Relaxed structures from a DFT study of an O vacancy holding one H in amorphous InGaZnO4

They can include metastable forms and reference structures, such as a clean host or a free molecule. Learned potentials proposed many of the starting structures, and made any amorphous part.

A periodic cell (Ga24HIn24O95Zn24, charge +1), relaxed in r2SCAN:
168
Lattice="12.747 0 0 0 12.747 0 0 0 12.747" pbc="T T T"
In 8.672 1.831 0.122
O 6.782 2.969 0.064
O 9.954 3.462 0.237
O 3.784 7.064 0.188
In 7.061 10.179 0.167
O 6.72 5.736 0.269
O 10.413 6.945 0.298
O 8.263 12.297 0.273
Zn 5.081 2.065 0.462
O 5.996 8.374 0.576
Ga 10.015 11.524 0.568
In 3.364 11.626 0.646
O 11.298 0.125 0.693
O 9.062 9.644 0.689
In 0.144 3.177 0.787
O 0.975 6.694 1.131
O 1.525 12.6 1.111
Zn 3.91 8.734 1.309
O 12.536 10.293 1.429
O 3.98 0.824 1.46
Zn 3.41 4.038 1.71
Zn 6.983 7.116 1.66
Zn 6.738 4.242 1.773
Zn 10.124 3.998 2.056
Ga 10.348 6.958 2.116
O 8.15 1.741 2.179
O 1.803 2.954 2.169
O 5.091 3.259 2.168
Zn 12.443 12.207 2.169
Ga 2.202 1.118 2.325
O 11.61 2.736 2.381
O 7.036 10.384 2.374
O 3.899 10.461 2.419
O 9.672 11.48 2.525
In 7.805 12.486 2.486
O 11.271 5.495 2.646
O 8.549 7.283 2.71
O 8.338 4.427 2.899
In 8.966 9.425 2.861
O 3.435 7.809 2.989
O 10.922 8.469 2.98
In 1.504 6.856 3.112
Ga 12.382 9.551 3.095
Zn 5.115 1.579 3.222
O 6.175 6.087 3.185
O 3.021 5.188 3.339
Ga 5.485 10.649 3.346
O 0.611 0.846 3.435
O 5.925 12.46 3.62
Ga 4.452 6.427 3.683
O 3.251 1.485 3.945
O 1.097 8.803 3.962
O 12.003 11.133 3.954
Ga 11.959 2.157 4.088
In 8.391 2.591 4.128
Zn 2.968 9.63 4.124
Ga 7.982 5.908 4.17
In 2.317 3.423 4.394
O 8.389 0.321 4.592
In 10.088 11.759 4.643
In 11.414 5.262 4.706
O 5.096 9.538 4.741
O 6.415 2.053 4.838
O 10.277 3.331 4.801
O 0.55 6.259 4.892
O 8.975 9.864 4.88
Zn 0.417 12.355 4.92
O 0.328 3.437 5.038
O 9.654 6.363 5.007
O 2.365 11.447 4.981
O 11.293 0.795 5.147
Ga 6.657 0.233 5.408
Ga 3.224 0.282 5.355
O 7.533 4.536 5.498
O 4.434 6.866 5.459
O 3.9 3.624 5.776
Zn 5.818 3.611 5.825
O 7.333 7.216 5.814
Ga 5.719 8.194 5.845
In 0.564 7.922 6.135
In 9.479 8.186 6.07
O 11.532 8.924 6.117
O 4.854 12.664 6.057
O 2.18 1.227 6.554
Zn 3.734 5.514 6.609
Zn 9.667 3.838 6.659
O 2.249 9.043 6.667
Zn 1.87 10.886 6.822
O 10.158 11.695 6.766
O 0.194 11.975 6.827
O 11.472 4.925 6.865
Ga 0.238 3.829 7.018
Ga 7.318 5.686 7.071
Zn 11.709 10.502 7.138
O 7.131 12.255 7.124
O 2.002 4.485 7.237
In 10.892 0.875 7.283
O 5.59 4.968 7.431
O 9.304 2.126 7.561
O 12.564 2.132 7.601
O 5.499 8.705 7.589
In 3.136 2.72 7.684
Ga 8.616 11.363 7.723
O 8.411 9.522 7.827
Ga 1.024 0.556 8.005
O 8.658 4.779 8.047
O 10.142 7.239 7.983
In 5.198 12.371 8.066
O 3.417 6.721 8.301
O 0.327 7.174 8.284
In 3.584 8.889 8.28
O 4.762 1.711 8.372
Ga 11.565 5.987 8.492
O 2.255 11.899 8.459
O 7.111 6.863 8.736
Zn 9.985 8.981 8.928
O 0.107 4.479 9
O 11.662 9.953 9.048
In 1.752 5.728 9.14
O 12.011 0.306 9.223
In 5.22 6.124 9.172
O 4.681 10.667 9.194
O 1.829 1.831 9.278
In 6.863 8.966 9.293
O 9.42 11.782 9.332
In 8.735 2.869 9.438
H 3.16 4.249 9.585
In 8.932 6.318 9.618
Zn 0.254 8.569 9.742
O 2.152 9.346 9.785
In 12.581 2.5 9.897
O 6.691 3.318 9.929
Ga 5.566 1.925 10.027
O 6.073 0.151 10.058
Ga 11.264 11.531 10.053
O 10.682 3.113 10.208
Ga 2.058 11.193 10.15
O 10.915 5.995 10.272
O 8.858 8.314 10.422
O 5.11 7.933 10.521
Zn 8.105 12.265 10.687
O 6.978 10.494 10.771
Ga 5.189 11.435 10.846
O 8.546 1.362 10.892
Zn 2.538 1.313 11.046
O 8.621 4.759 10.98
O 1.918 6.743 10.957
Zn 3.661 4.07 11.124
O 5.253 5.262 11.056
O 0.467 11.336 11.105
O 3.251 12.193 11.18
Zn 3.141 8.374 11.265
O 4.274 2.224 11.371
Ga 10.548 4.453 11.49
Ga 6.913 4.356 11.576
O 12.346 8.399 11.572
O 10.53 10.849 11.623
O 0.725 1.901 11.836
In 10.241 8.732 11.948
O 12.321 4.659 12.225
Ga 5.46 6.916 12.156
Zn 0.14 0.072 12.342
Zn 12.265 6.598 12.44
Zn 0.645 9.776 12.572
O 2.672 4.367 12.721
Ga 2.216 6.13 12.668
O 2.644 9.661 12.69
O 5.301 11.293 12.662

A periodic cell (Ga24HIn24O95Zn24, charge +1), relaxed in HSE06:
168
Lattice="12.747 0 0 0 12.747 0 0 0 12.747" pbc="T T T"
In 8.65 1.84 0.119
O 6.776 2.972 0.05
O 9.912 3.471 0.237
O 3.787 7.069 0.168
In 7.049 10.178 0.163
O 6.71 5.734 0.262
O 10.412 6.977 0.316
O 8.259 12.308 0.277
Zn 5.07 2.064 0.454
O 6 8.373 0.572
Ga 10.002 11.534 0.558
In 3.374 11.622 0.642
O 11.308 0.1 0.699
O 9.049 9.66 0.677
In 0.168 3.174 0.781
O 1.549 12.606 1.102
O 0.992 6.679 1.151
Zn 3.913 8.73 1.305
O 3.992 0.811 1.471
O 12.59 10.283 1.456
Zn 3.406 4.049 1.732
Zn 6.974 7.105 1.662
Zn 6.741 4.231 1.756
Zn 10.134 4.004 2.046
Ga 10.331 6.972 2.131
O 8.14 1.733 2.173
O 1.81 2.946 2.165
O 5.089 3.252 2.153
Zn 12.461 12.188 2.164
Ga 2.214 1.115 2.324
O 11.633 2.752 2.371
O 7.039 10.391 2.367
O 3.916 10.462 2.418
O 9.665 11.48 2.522
In 7.811 12.484 2.484
O 11.242 5.509 2.662
O 8.539 7.301 2.712
O 8.325 4.424 2.901
In 8.963 9.437 2.853
O 3.431 7.798 2.983
O 10.912 8.489 2.971
In 1.507 6.859 3.127
Ga 12.382 9.549 3.11
Zn 5.115 1.575 3.22
O 6.168 6.1 3.2
O 0.62 0.84 3.426
O 3.018 5.188 3.367
Ga 5.498 10.646 3.353
O 5.942 12.454 3.624
Ga 4.448 6.435 3.701
O 3.251 1.488 3.952
O 1.099 8.799 3.967
O 11.994 11.13 3.961
Ga 11.981 2.157 4.07
In 8.395 2.589 4.107
Zn 2.961 9.648 4.093
Ga 7.972 5.904 4.17
In 2.33 3.417 4.406
O 8.397 0.325 4.58
In 10.087 11.764 4.635
In 11.394 5.267 4.71
O 5.111 9.533 4.741
O 6.434 2.058 4.832
O 10.263 3.338 4.793
O 0.52 6.278 4.886
O 8.995 9.861 4.87
Zn 0.414 12.355 4.913
O 0.347 3.425 5.035
O 9.642 6.372 4.999
O 2.376 11.452 4.986
O 11.291 0.807 5.127
Ga 6.668 0.241 5.398
Ga 3.233 0.284 5.362
O 7.524 4.551 5.504
O 4.431 6.872 5.472
O 3.901 3.616 5.79
Zn 5.823 3.609 5.831
O 7.331 7.227 5.833
Ga 5.717 8.198 5.861
In 0.555 7.916 6.15
In 9.485 8.185 6.056
O 11.533 8.915 6.134
O 4.865 12.681 6.059
O 2.186 1.212 6.564
Zn 3.745 5.509 6.628
Zn 9.657 3.838 6.659
O 2.214 9.04 6.709
Zn 1.865 10.893 6.818
O 10.152 11.714 6.755
O 0.185 11.977 6.814
O 11.478 4.916 6.857
Ga 0.242 3.824 7.014
Ga 7.318 5.694 7.073
Zn 11.695 10.511 7.135
O 7.14 12.262 7.113
O 2.005 4.468 7.246
In 10.899 0.884 7.256
O 5.593 4.985 7.445
O 9.33 2.131 7.582
O 12.564 2.127 7.595
O 5.488 8.7 7.608
In 3.124 2.704 7.687
Ga 8.62 11.366 7.717
O 8.409 9.531 7.827
Ga 1.01 0.545 8.008
O 8.652 4.784 8.046
O 10.141 7.228 7.972
In 5.223 12.382 8.057
O 3.412 6.72 8.32
O 0.323 7.16 8.291
In 3.575 8.886 8.283
O 4.748 1.707 8.38
Ga 11.565 5.976 8.487
O 2.212 11.887 8.469
O 7.117 6.868 8.751
Zn 9.986 8.965 8.914
O 0.11 4.47 8.994
O 11.655 9.953 9.044
In 1.747 5.72 9.146
O 12.002 0.301 9.211
In 5.222 6.148 9.17
O 4.657 10.7 9.171
O 1.816 1.828 9.273
In 6.882 8.954 9.29
O 9.41 11.776 9.328
In 8.75 2.861 9.45
H 3.142 4.255 9.588
In 8.939 6.311 9.611
Zn 0.252 8.569 9.748
O 2.161 9.341 9.794
In 12.578 2.492 9.883
O 6.709 3.295 9.929
Ga 5.568 1.922 10.022
Ga 11.249 11.528 10.041
O 6.076 0.149 10.052
O 10.691 3.095 10.226
Ga 2.057 11.187 10.156
O 10.908 5.967 10.257
O 8.881 8.302 10.419
O 5.119 7.932 10.522
Zn 8.098 12.269 10.68
O 6.964 10.477 10.762
Ga 5.184 11.431 10.828
O 8.553 1.362 10.899
Zn 2.539 1.309 11.032
O 8.62 4.76 10.969
O 5.271 5.265 11.034
O 1.908 6.727 10.963
Zn 3.681 4.081 11.134
O 0.471 11.334 11.109
O 3.249 12.19 11.18
Zn 3.138 8.363 11.269
O 4.276 2.225 11.36
Ga 10.546 4.442 11.493
Ga 6.918 4.354 11.561
O 12.336 8.4 11.579
O 10.53 10.852 11.62
O 0.717 1.907 11.83
In 10.236 8.742 11.95
Ga 5.466 6.918 12.149
Zn 0.146 0.073 12.343
O 12.298 4.66 12.264
Zn 12.257 6.606 12.481
Zn 0.647 9.78 12.571
O 5.299 11.287 12.642
O 2.692 4.379 12.732
Ga 2.22 6.131 12.672
O 2.656 9.665 12.693

A periodic cell (Ga24HIn24O95Zn24, net moment 1 μB), relaxed in r2SCAN:
168
Lattice="12.747 0 0 0 12.747 0 0 0 12.747" pbc="T T T"
O 6.906 2.952 0.087
In 8.768 1.793 0.166
O 3.765 7.111 0.185
In 7.06 10.167 0.177
O 10.108 3.419 0.251
O 6.665 5.694 0.296
O 10.382 6.956 0.305
O 8.206 12.246 0.344
Zn 5.135 2.04 0.399
O 6.011 8.349 0.573
Ga 9.98 11.506 0.568
In 3.382 11.654 0.609
O 11.267 0.09 0.714
O 9.065 9.623 0.705
In 12.69 3.184 0.791
O 0.963 6.856 1.15
O 1.53 12.598 1.092
Zn 3.893 8.747 1.319
O 4.018 0.786 1.506
O 12.537 10.282 1.461
Zn 3.381 3.995 1.625
Zn 6.989 7.093 1.647
Zn 6.727 4.209 1.754
O 1.746 2.953 2.145
O 5.066 3.257 2.133
Zn 10.064 4.016 2.068
Ga 10.344 6.957 2.12
O 8.242 1.688 2.189
Zn 12.445 12.189 2.153
Ga 2.194 1.127 2.285
O 7.022 10.328 2.401
O 3.893 10.445 2.423
O 11.523 2.738 2.467
In 7.787 12.446 2.5
O 9.659 11.443 2.551
O 11.254 5.485 2.652
O 8.544 7.259 2.716
O 8.309 4.399 2.922
In 8.956 9.401 2.873
O 3.438 7.809 3.027
O 10.918 8.449 3.015
Zn 5.085 1.522 3.132
In 1.496 6.863 3.126
Ga 12.375 9.538 3.117
O 6.166 6.095 3.183
O 2.998 5.189 3.297
O 0.604 0.834 3.428
Ga 5.474 10.589 3.363
Ga 4.438 6.396 3.673
O 5.907 12.389 3.669
O 3.233 1.502 3.935
O 1.091 8.802 3.993
O 12.013 11.121 3.977
Ga 11.977 2.123 4.113
In 8.442 2.531 4.109
Zn 2.951 9.63 4.135
Ga 7.941 5.902 4.168
In 2.266 3.434 4.309
O 8.394 0.309 4.598
In 10.092 11.737 4.638
O 6.421 2.031 4.665
In 11.382 5.242 4.715
O 5.068 9.52 4.793
O 10.224 3.334 4.892
O 0.527 6.251 4.895
O 8.965 9.841 4.893
Zn 0.44 12.344 4.919
O 0.299 3.435 5.048
O 9.612 6.326 5.015
O 2.41 11.454 4.991
O 11.284 0.784 5.16
Ga 6.642 0.241 5.383
Ga 3.24 0.305 5.351
Zn 5.727 3.59 5.531
O 7.355 4.593 5.491
O 4.491 6.748 5.477
O 3.852 3.664 5.733
O 7.32 7.219 5.832
Ga 5.698 8.157 5.854
In 9.465 8.16 6.07
O 11.523 8.898 6.117
O 4.858 0.127 6.155
In 0.56 7.911 6.151
O 2.089 1.189 6.502
Zn 3.618 5.522 6.626
O 2.248 9.057 6.643
Zn 9.671 3.803 6.734
O 10.167 11.662 6.749
Zn 1.88 10.906 6.824
O 0.18 11.948 6.822
O 11.447 4.941 6.881
Ga 0.19 3.843 7.043
Ga 7.284 5.679 7.074
Zn 11.707 10.469 7.146
O 7.148 12.227 7.055
O 1.948 4.517 7.204
In 10.898 0.838 7.285
O 9.315 2.076 7.612
O 12.546 2.14 7.627
In 2.982 2.721 7.578
O 5.461 8.535 7.625
O 5.547 4.791 7.68
Ga 8.612 11.328 7.677
O 8.393 9.495 7.806
Ga 0.973 0.533 8.025
O 8.613 4.769 8.015
O 10.115 7.223 7.966
In 5.322 12.502 8.147
O 3.351 6.75 8.272
O 0.319 7.189 8.293
In 3.568 8.966 8.271
Ga 6.023 3.024 8.383
O 4.564 1.859 8.544
Ga 11.56 6.01 8.501
O 2.227 11.907 8.472
O 7.089 6.831 8.722
Zn 9.972 8.949 8.921
O 0.11 4.492 9.006
O 11.632 9.95 9.059
O 4.758 10.64 9.091
O 11.987 0.285 9.211
In 1.739 5.742 9.21
In 5.146 6.279 9.199
O 1.829 1.807 9.253
In 6.861 8.969 9.275
O 9.376 11.774 9.29
In 8.865 2.687 9.552
In 8.905 6.265 9.61
H 3.068 4.344 9.658
Zn 0.249 8.575 9.769
O 2.132 9.376 9.779
O 6.885 3.249 9.934
O 6.127 0.092 10.025
In 12.619 2.518 9.96
Ga 11.187 11.539 10.048
O 10.73 3.255 10.163
Ga 2.019 11.214 10.172
O 10.909 6.068 10.264
Zn 3.331 1.235 10.39
O 8.833 8.277 10.395
O 5.076 7.968 10.556
Zn 7.989 12.304 10.587
O 7.001 10.416 10.793
Ga 5.242 11.403 10.801
O 8.891 1.197 10.986
O 5.295 5.262 11.008
O 1.859 6.851 10.974
O 8.65 4.822 11.096
O 0.454 11.358 11.137
O 3.347 12.134 11.084
Zn 3.654 4.055 11.161
Zn 3.138 8.435 11.277
Ga 10.567 4.537 11.511
O 4.228 2.341 11.554
Ga 6.917 4.312 11.563
O 12.306 8.452 11.586
O 10.484 10.844 11.614
O 0.399 1.981 11.906
In 10.195 8.726 11.923
Ga 5.443 6.89 12.175
Zn 0.14 0.139 12.323
O 12.316 4.78 12.26
Zn 12.26 6.686 12.476
Zn 0.625 9.818 12.583
O 5.293 11.239 12.639
O 2.618 4.476 12.72
Ga 2.168 6.21 12.68
O 2.622 9.703 12.696

A periodic cell (Ga24HIn24O95Zn24, net moment 1 μB), relaxed in HSE06:
168
Lattice="12.747 0 0 0 12.747 0 0 0 12.747" pbc="T T T"
O 6.889 2.954 0.066
In 8.724 1.801 0.154
O 10.032 3.421 0.244
O 3.763 7.094 0.195
In 7.043 10.162 0.17
O 6.647 5.695 0.307
O 10.38 6.994 0.321
O 8.194 12.248 0.345
Zn 5.117 2.038 0.391
Ga 9.962 11.517 0.55
O 6.001 8.351 0.579
In 3.392 11.646 0.604
O 11.287 0.046 0.719
O 9.048 9.637 0.687
In 0.015 3.203 0.783
O 1.559 12.612 1.076
O 0.962 6.819 1.177
Zn 3.896 8.741 1.321
O 4.033 0.767 1.519
O 12.628 10.259 1.498
Zn 3.383 4.014 1.652
Zn 6.729 4.197 1.739
Zn 6.973 7.089 1.66
O 5.066 3.248 2.118
Zn 10.082 4.016 2.052
Ga 10.327 6.971 2.13
Zn 12.481 12.158 2.137
O 8.226 1.674 2.176
O 1.768 2.943 2.157
Ga 2.22 1.12 2.285
O 11.573 2.763 2.438
O 7.023 10.329 2.393
O 3.907 10.446 2.426
O 9.652 11.438 2.542
In 7.792 12.437 2.496
O 11.219 5.499 2.669
O 8.534 7.277 2.716
O 8.299 4.392 2.921
In 8.953 9.41 2.861
O 3.43 7.803 3.032
O 10.91 8.468 3
Zn 5.092 1.521 3.135
In 1.499 6.863 3.145
Ga 12.379 9.529 3.137
O 6.159 6.117 3.209
O 3.001 5.191 3.332
O 0.627 0.818 3.414
Ga 5.485 10.586 3.367
Ga 4.435 6.41 3.705
O 5.928 12.381 3.671
O 3.243 1.5 3.947
O 1.094 8.793 4.012
O 12.007 11.116 3.981
Ga 12.027 2.116 4.071
In 8.454 2.519 4.079
Zn 2.949 9.644 4.114
Ga 7.932 5.89 4.165
In 2.292 3.426 4.327
O 8.406 0.309 4.581
In 10.094 11.74 4.62
O 6.446 2.027 4.654
In 11.357 5.247 4.718
O 5.079 9.517 4.792
O 10.201 3.351 4.88
O 0.493 6.268 4.891
O 8.986 9.84 4.877
Zn 0.446 12.335 4.907
O 0.327 3.419 5.038
O 9.596 6.338 5.008
O 2.421 11.459 5.004
O 11.286 0.803 5.118
Ga 6.658 0.243 5.374
Ga 3.251 0.308 5.364
O 7.336 4.617 5.5
O 4.484 6.769 5.502
Zn 5.746 3.56 5.555
O 3.864 3.653 5.752
O 7.316 7.24 5.862
Ga 5.699 8.172 5.878
In 9.467 8.163 6.056
O 11.524 8.894 6.133
O 4.873 0.139 6.155
In 0.553 7.909 6.162
O 2.105 1.181 6.519
Zn 9.65 3.812 6.727
Zn 3.654 5.508 6.658
O 2.212 9.06 6.694
O 10.164 11.688 6.729
Zn 1.873 10.917 6.83
O 0.17 11.966 6.808
O 11.456 4.93 6.871
Ga 0.2 3.84 7.032
O 7.155 12.227 7.041
Ga 7.277 5.699 7.076
Zn 11.696 10.486 7.134
In 10.917 0.854 7.234
O 1.956 4.501 7.209
O 9.34 2.075 7.609
O 12.547 2.141 7.617
In 2.978 2.711 7.592
O 5.464 8.567 7.647
O 5.544 4.812 7.705
Ga 8.618 11.331 7.659
O 8.406 9.501 7.793
O 10.119 7.214 7.949
Ga 0.958 0.533 8.033
O 8.605 4.792 8.002
In 5.341 12.51 8.135
O 3.358 6.752 8.297
O 0.317 7.176 8.297
In 3.566 8.965 8.28
Ga 6.024 3.039 8.393
O 4.567 1.871 8.548
Ga 11.56 5.999 8.493
O 2.18 11.903 8.486
O 7.084 6.837 8.745
Zn 9.987 8.934 8.898
O 0.117 4.486 8.999
O 11.63 9.96 9.046
O 4.703 10.682 9.068
O 11.969 0.289 9.197
In 1.736 5.743 9.213
In 5.146 6.285 9.223
O 1.815 1.814 9.252
In 6.901 8.949 9.267
O 9.361 11.766 9.277
In 8.88 2.628 9.543
In 8.913 6.26 9.597
H 3.059 4.359 9.661
Zn 0.246 8.583 9.768
O 2.139 9.37 9.789
In 12.605 2.524 9.948
O 6.931 3.255 9.92
O 6.13 0.071 10.012
Ga 11.163 11.542 10.026
O 10.715 3.241 10.172
O 10.903 6.039 10.244
Ga 2.022 11.206 10.178
Zn 3.315 1.227 10.39
O 8.862 8.274 10.38
O 5.069 7.954 10.575
Zn 7.979 12.284 10.58
O 6.974 10.383 10.777
Ga 5.229 11.391 10.778
O 8.88 1.178 10.994
O 5.302 5.252 11.012
O 1.855 6.829 10.986
O 8.639 4.878 11.116
O 0.465 11.357 11.145
O 3.344 12.129 11.085
Zn 3.649 4.061 11.184
Zn 3.136 8.419 11.28
Ga 10.538 4.522 11.516
O 4.2 2.338 11.556
Ga 6.927 4.32 11.556
O 12.297 8.453 11.586
O 10.478 10.847 11.6
O 0.379 1.996 11.894
In 10.189 8.737 11.921
Ga 5.437 6.887 12.185
Zn 0.146 0.148 12.318
O 12.268 4.778 12.294
Zn 12.244 6.691 12.5
Zn 0.63 9.82 12.576
O 5.291 11.234 12.616
O 2.598 4.475 12.743
Ga 2.166 6.211 12.694
O 2.641 9.697 12.699

A periodic cell (Ga24HIn24O95Zn24, charge -1), relaxed in r2SCAN:
168
Lattice="12.747 0 0 0 12.747 0 0 0 12.747" pbc="T T T"
O 6.75 2.938 0.033
In 8.642 1.828 0.116
O 2.475 4.386 0.13
O 9.826 3.516 0.246
O 3.765 7.012 0.234
In 7.03 10.156 0.187
O 6.711 5.728 0.257
O 10.361 6.949 0.313
O 8.245 12.315 0.301
Zn 5.002 2.12 0.412
O 5.959 8.353 0.577
Ga 9.993 11.539 0.581
O 11.288 0.116 0.725
O 9.032 9.656 0.708
In 3.346 11.637 0.666
In 0.355 3.304 0.786
O 1.526 12.632 1.134
O 0.928 6.763 1.199
Zn 3.916 8.728 1.318
O 3.983 0.847 1.455
O 12.582 10.31 1.482
Zn 6.781 4.212 1.725
Zn 6.954 7.094 1.655
Zn 3.43 4.11 1.773
Zn 10.201 3.991 2.035
Ga 10.341 6.968 2.13
O 8.132 1.758 2.187
O 5.105 3.284 2.154
Zn 12.453 12.208 2.19
O 11.718 2.77 2.329
O 1.873 2.952 2.285
Ga 2.22 1.113 2.375
O 7.028 10.378 2.39
O 3.888 10.486 2.445
O 9.663 11.484 2.541
In 7.801 12.497 2.494
O 11.276 5.516 2.66
O 8.533 7.301 2.7
O 8.362 4.451 2.85
In 8.956 9.433 2.882
O 3.45 7.837 3.009
O 10.916 8.491 2.975
Ga 12.396 9.548 3.135
Zn 5.118 1.593 3.202
O 6.178 6.113 3.223
In 1.513 6.883 3.162
O 3.022 5.227 3.401
Ga 5.479 10.665 3.361
O 0.618 0.829 3.464
O 5.933 12.476 3.604
Ga 4.456 6.457 3.727
O 3.285 1.442 3.976
O 1.113 8.822 4.001
O 11.998 11.127 3.99
Ga 11.963 2.165 4.061
In 8.382 2.634 4.118
Ga 8.014 5.917 4.133
Zn 2.968 9.64 4.141
In 2.317 3.413 4.461
O 8.388 0.325 4.601
In 11.433 5.266 4.714
O 5.113 9.539 4.744
In 10.091 11.772 4.66
O 6.416 2.055 4.844
O 10.292 3.325 4.752
O 0.549 6.282 4.932
O 8.992 9.871 4.9
Zn 0.426 12.343 4.947
O 0.306 3.439 5.027
O 9.677 6.402 4.979
O 2.365 11.437 5.04
O 11.289 0.803 5.142
Ga 6.663 0.233 5.416
Ga 3.261 0.263 5.398
O 7.628 4.525 5.44
O 4.407 6.912 5.497
O 3.93 3.66 5.74
Zn 5.848 3.653 5.778
O 7.356 7.247 5.824
Ga 5.722 8.209 5.878
O 4.891 12.546 6.037
In 9.509 8.195 6.093
O 11.57 8.909 6.166
In 0.583 7.855 6.285
O 2.256 1.277 6.569
Zn 9.693 3.822 6.646
Zn 3.647 5.531 6.609
O 11.455 4.921 6.849
O 2.259 9.008 6.753
O 10.178 11.672 6.784
Zn 1.883 10.848 6.881
O 0.21 11.991 6.855
Ga 0.238 3.834 7.036
Ga 7.377 5.719 7.026
O 7.166 12.223 7.128
O 1.968 4.477 7.186
O 5.68 5.012 7.239
Zn 11.744 10.493 7.187
In 10.911 0.853 7.301
O 9.332 2.128 7.57
O 12.576 2.107 7.58
O 5.512 8.808 7.589
In 3.248 2.777 7.73
Ga 8.632 11.304 7.73
O 8.421 9.467 7.843
Ga 1.089 0.601 7.973
O 8.669 4.783 8.02
O 10.155 7.218 8.003
In 5.239 12.237 8.066
O 4.779 1.493 8.338
O 3.433 6.63 8.344
O 0.366 7.107 8.374
In 3.607 8.755 8.367
Ga 11.593 5.956 8.533
O 2.258 11.914 8.474
H 4.155 3.911 8.848
O 7.022 6.786 8.79
O 0.034 4.445 8.972
Zn 10.003 8.958 8.954
In 5.189 5.771 9.132
O 11.673 9.935 9.091
O 11.964 0.314 9.256
O 1.814 1.836 9.282
In 6.815 8.886 9.339
O 4.66 10.634 9.264
O 9.397 11.738 9.346
In 8.732 2.862 9.447
In 1.83 5.509 9.431
In 8.907 6.298 9.604
Zn 0.317 8.459 9.849
O 2.151 9.374 9.802
In 12.567 2.485 9.897
O 6.66 3.288 9.883
Ga 5.493 1.909 9.982
Ga 11.254 11.523 10.077
O 6.087 0.149 10.157
Ga 2.047 11.21 10.161
O 10.671 3.1 10.254
O 10.879 5.987 10.302
O 8.821 8.288 10.421
O 5.04 7.914 10.536
Zn 8.068 12.262 10.674
O 6.962 10.457 10.797
O 8.582 1.343 10.889
O 8.57 4.724 10.941
Ga 5.178 11.434 10.883
Zn 2.52 1.324 11.041
Zn 3.34 4.124 11.047
O 5.181 5.193 11.111
O 1.695 6.978 11.087
O 0.463 11.366 11.141
O 3.239 12.207 11.207
O 4.205 2.322 11.323
Zn 3.138 8.406 11.299
Ga 10.52 4.455 11.519
Ga 6.86 4.326 11.55
O 12.253 8.465 11.63
O 10.493 10.864 11.643
O 0.733 1.926 11.856
In 10.176 8.738 11.958
Ga 5.41 6.873 12.13
O 12.262 4.705 12.283
Zn 0.126 0.118 12.369
Zn 12.237 6.65 12.468
Zn 0.628 9.792 12.594
Ga 2.145 6.187 12.696
O 2.637 9.673 12.737
O 5.282 11.276 12.699
